Relaxed point defects in AlGdCaO4 (Cmcm)

Each is one defect in a periodic cell, named by the atoms that it adds and removes. Nearby atoms may have rearranged, and its site needn't be the most stable one. Unless it was free, the lattice is the bulk crystal's, which may come from another functional.

One interstitial H atom (Al8Ca8Gd8HO32, net moment 1 μB), relaxed in r2SCAN with the lattice free:
57
Lattice="7.7684 5.9495 -0.0074 10.36 -0.0092 5.1903 10.3625 0.0002 -5.1955" pbc="T T T"
O 10.529 0.992 -3.914
Gd 12.944 1.309 -3.934
Al 15.539 2.971 -3.9
Ca 18.188 4.676 -3.836
O 15.413 5.013 -3.697
O 9.062 2.833 -2.613
O 14.236 2.864 -2.601
O 11.656 2.952 -2.598
O 16.832 3.003 -2.605
Gd 10.339 4.632 -1.353
O 12.995 4.938 -1.378
O 23.332 4.932 -1.394
O 18.008 0.969 -1.326
Ca 10.376 1.243 -1.268
Ca 5.181 1.26 -1.27
Ca 15.536 1.252 -1.298
Al 7.776 3.019 -1.305
Al 12.948 3.01 -1.304
Al 18.126 2.998 -1.307
Gd 15.491 4.644 -1.322
Gd 20.705 4.627 -1.327
O 18.221 4.924 -1.332
O 12.94 0.941 -1.174
O 7.737 0.959 -1.154
O 19.429 2.909 -0.008
O 9.07 3.036 -0.002
O 11.655 3.042 -0.008
O 14.242 3.024 -0.003
O 16.832 3.036 -0.003
O 22.014 3.034 -0.015
O 24.611 3.027 -0.009
O 6.474 3.135 -0.005
H 19.496 0.006 0.054
O 5.259 1.034 1.205
O 10.39 1.009 1.215
O 15.555 1.011 1.212
Gd 12.942 1.305 1.25
Gd 7.732 1.312 1.275
Gd 18.058 1.307 1.27
Al 10.366 2.927 1.289
Al 15.533 2.941 1.29
Al 20.724 2.903 1.288
Ca 12.94 4.702 1.308
Ca 18.148 4.694 1.284
Ca 23.307 4.69 1.316
O 10.387 4.998 1.424
O 15.532 4.993 1.4
O 20.687 4.977 1.374
O 9.068 2.904 2.589
O 11.664 2.904 2.59
O 14.239 2.901 2.587
O 16.828 2.924 2.599
O 18.271 4.923 3.71
Gd 15.501 4.645 3.827
Ca 10.409 1.244 3.863
Al 12.952 3.012 3.886
O 12.966 0.934 4.007
